Relaxed crystal structures

Y5SiSe4 (Immm), relaxed in r2SCAN:
{"group": "Immm", "cell": {"a": 4.098, "b": 5.769, "c": 20.506}, "sites": [["Y", "2a", 0, 0, 0], ["Y", "4i", 0, 0, 0.2008], ["Y", "4i", 0, 0, 0.4056], ["Si", "2d", 0.5, 0, 0.5], ["Se", "4j", 0.5, 0, 0.102], ["Se", "4j", 0.5, 0, 0.3004]]}

Y5CSe4 (I4/m), relaxed in r2SCAN:
{"group": "I4/m", "cell": {"a": 8.943, "c": 5.654}, "sites": [["Y", "2a", 0, 0, 0], ["Y", "8h", 0.2386, 0.4099, 0], ["C", "2b", 0, 0, 0.5], ["Se", "8h", 0.0925, 0.6949, 0]]}

La5NSe4 (I4/m), relaxed in r2SCAN:
{"group": "I4/m", "cell": {"a": 9.39, "c": 6.002}, "sites": [["La", "2a", 0, 0, 0], ["La", "8h", 0.2357, 0.4088, 0], ["N", "2b", 0, 0, 0.5], ["Se", "8h", 0.0906, 0.6951, 0]]}

La5NSe4 (C2/m), relaxed in r2SCAN:
{"group": "C2/m", "cell": {"a": 7.327, "b": 20.866, "c": 7.324, "beta": 109.16}, "sites": [["La", "4i", 0.209, 0, 0.2081], ["La", "8j", 0.2259, 0.1877, 0.2256], ["La", "8j", 0.2254, 0.0994, 0.7722], ["N", "4g", 0, 0.1016, 0], ["Se", "4g", 0, 0.2997, 0], ["Se", "2b", 0, 0.5, 0], ["Se", "4h", 0, 0.4053, 0.5], ["Se", "4h", 0, 0.2056, 0.5], ["Se", "2c", 0, 0, 0.5]]}

La5NSe4 (P-1), no spin, relaxed in r2SCAN:
{"group": "P-1", "cell": {"a": 7.337, "b": 8.429, "c": 9.41, "alpha": 76.15, "beta": 74.21, "gamma": 72.92}, "sites": [["La", "2i", 0.1685, 0.0392, 0.0822], ["La", "2i", 0.3678, 0.3288, 0.7111], ["La", "2i", 0.0087, 0.246, 0.5293], ["La", "2i", 0.3649, 0.8797, 0.7111], ["La", "2i", 0.8272, 0.414, 0.8963], ["N", "2i", 0.1013, 0.1547, 0.796], ["Se", "2i", 0.6795, 0.5517, 0.6086], ["Se", "2i", 0.2965, 0.9541, 0.3913], ["Se", "2i", 0.9086, 0.3473, 0.2089], ["Se", "2i", 0.5185, 0.7483, -0.0069]]}

Nd5NSe4 (P-1), relaxed in r2SCAN:
{"group": "P-1", "cell": {"a": 7.19, "b": 8.259, "c": 9.201, "alpha": 75.75, "beta": 73.91, "gamma": 72.8}, "sites": [["Nd", "2i", 0.1661, 0.0385, 0.0815], ["Nd", "2i", 0.3653, 0.3263, 0.7122], ["Nd", "2i", 0.008, 0.2472, 0.5319], ["Nd", "2i", 0.3591, 0.8828, 0.7148], ["Nd", "2i", 0.8309, 0.4094, 0.8961], ["N", "2i", 0.0998, 0.1521, 0.7975], ["Se", "2i", 0.6791, 0.5523, 0.6088], ["Se", "2i", 0.2971, 0.9548, 0.3928], ["Se", "2i", 0.9093, 0.3475, 0.2089], ["Se", "2i", 0.5184, 0.7485, 0.9935]]}

La5NSe4 (P-1), relaxed in r2SCAN:
{"group": "P-1", "cell": {"a": 7.336, "b": 8.429, "c": 9.41, "alpha": 76.15, "beta": 74.22, "gamma": 72.92}, "sites": [["La", "2i", 0.1685, 0.0391, 0.0822], ["La", "2i", 0.3678, 0.3288, 0.711], ["La", "2i", 0.0088, 0.246, 0.5292], ["La", "2i", 0.365, 0.8797, 0.711], ["La", "2i", 0.8274, 0.414, 0.8962], ["N", "2i", 0.1011, 0.1547, 0.7962], ["Se", "2i", 0.6794, 0.5516, 0.6086], ["Se", "2i", 0.2964, 0.954, 0.3913], ["Se", "2i", 0.9086, 0.3472, 0.2089], ["Se", "2i", 0.5184, 0.7484, 0.9932]]}

Nd5NSe4 (C2/m), relaxed in r2SCAN:
{"group": "C2/m", "cell": {"a": 7.17, "b": 20.353, "c": 7.172, "beta": 109.04}, "sites": [["Nd", "4i", 0.2068, 0, 0.2055], ["Nd", "8j", 0.2249, 0.1869, 0.2245], ["Nd", "8j", 0.2224, 0.0992, 0.7759], ["N", "4g", 0, 0.0997, 0], ["Se", "4g", 0, 0.2997, 0], ["Se", "2b", 0, 0.5, 0], ["Se", "4h", 0, 0.4053, 0.5], ["Se", "4h", 0, 0.205, 0.5], ["Se", "2c", 0, 0, 0.5]]}

Nd5NSe4 (C2/m), relaxed in PBEsol:
{"group": "C2/m", "cell": {"a": 7.081, "b": 20.079, "c": 7.078, "beta": 108.97}, "sites": [["Nd", "4i", 0.2079, 0, 0.2065], ["Nd", "8j", 0.2253, 0.1867, 0.2249], ["Nd", "8j", 0.2238, 0.0999, 0.7732], ["N", "4g", 0, 0.0985, 0], ["Se", "4g", 0, 0.2993, 0], ["Se", "2b", 0, 0.5, 0], ["Se", "4h", 0, 0.406, 0.5], ["Se", "4h", 0, 0.2063, 0.5], ["Se", "2c", 0, 0, 0.5]]}

Nd5CSe4 (C2/m), relaxed in r2SCAN:
{"group": "C2/m", "cell": {"a": 7.224, "b": 20.582, "c": 7.206, "beta": 109.07}, "sites": [["Nd", "4i", 0.2124, 0, 0.2116], ["Nd", "8j", 0.2263, 0.1869, 0.2282], ["Nd", "8j", 0.2249, 0.0985, 0.7725], ["C", "4g", 0, 0.1011, 0], ["Se", "4g", 0, 0.2993, 0], ["Se", "2b", 0, 0.5, 0], ["Se", "4h", 0, 0.4045, 0.5], ["Se", "4h", 0, 0.2042, 0.5], ["Se", "2c", 0, 0, 0.5]]}

Nd5NSe4 (R-3m), relaxed in r2SCAN:
{"group": "R-3m", "cell": {"a": 4.009, "c": 52.694}, "sites": [["N", "3a", 0, 0, 0], ["Nd", "6c", 0, 0, 0.097], ["Nd", "6c", 0, 0, 0.3085], ["Nd", "3b", 0, 0, 0.5], ["Se", "6c", 0, 0, 0.2017], ["Se", "6c", 0, 0, 0.3951]]}

Nd5NSe4 (C2/m), relaxed in r2SCAN:
{"group": "C2/m", "cell": {"a": 13.933, "b": 4.027, "c": 10.211, "beta": 120.26}, "sites": [["N", "2a", 0, 0, 0], ["Nd", "4i", 0.4207, 0, 0.0842], ["Nd", "4i", 0.173, 0, 0.2547], ["Nd", "2c", 0, 0, 0.5], ["Se", "4i", 0.3917, 0, 0.591], ["Se", "4i", 0.8052, 0, 0.1917]]}

Nd5NSe4 (P21/m), relaxed in r2SCAN:
{"group": "P2_1/m", "cell": {"a": 10.37, "b": 4.035, "c": 12.293, "beta": 106.35}, "sites": [["N", "2e", 0.05, 0.25, 0.1445], ["Nd", "2e", 0.1126, 0.25, 0.9554], ["Nd", "2e", 0.9668, 0.25, 0.3133], ["Nd", "2e", 0.7885, 0.25, 0.7736], ["Nd", "2e", 0.3556, 0.25, 0.5516], ["Nd", "2e", 0.5423, 0.25, 0.15], ["Se", "2e", 0.2481, 0.25, 0.7561], ["Se", "2e", 0.432, 0.25, 0.342], ["Se", "2e", 0.8534, 0.25, 0.5443], ["Se", "2e", 0.6638, 0.25, 0.9595]]}
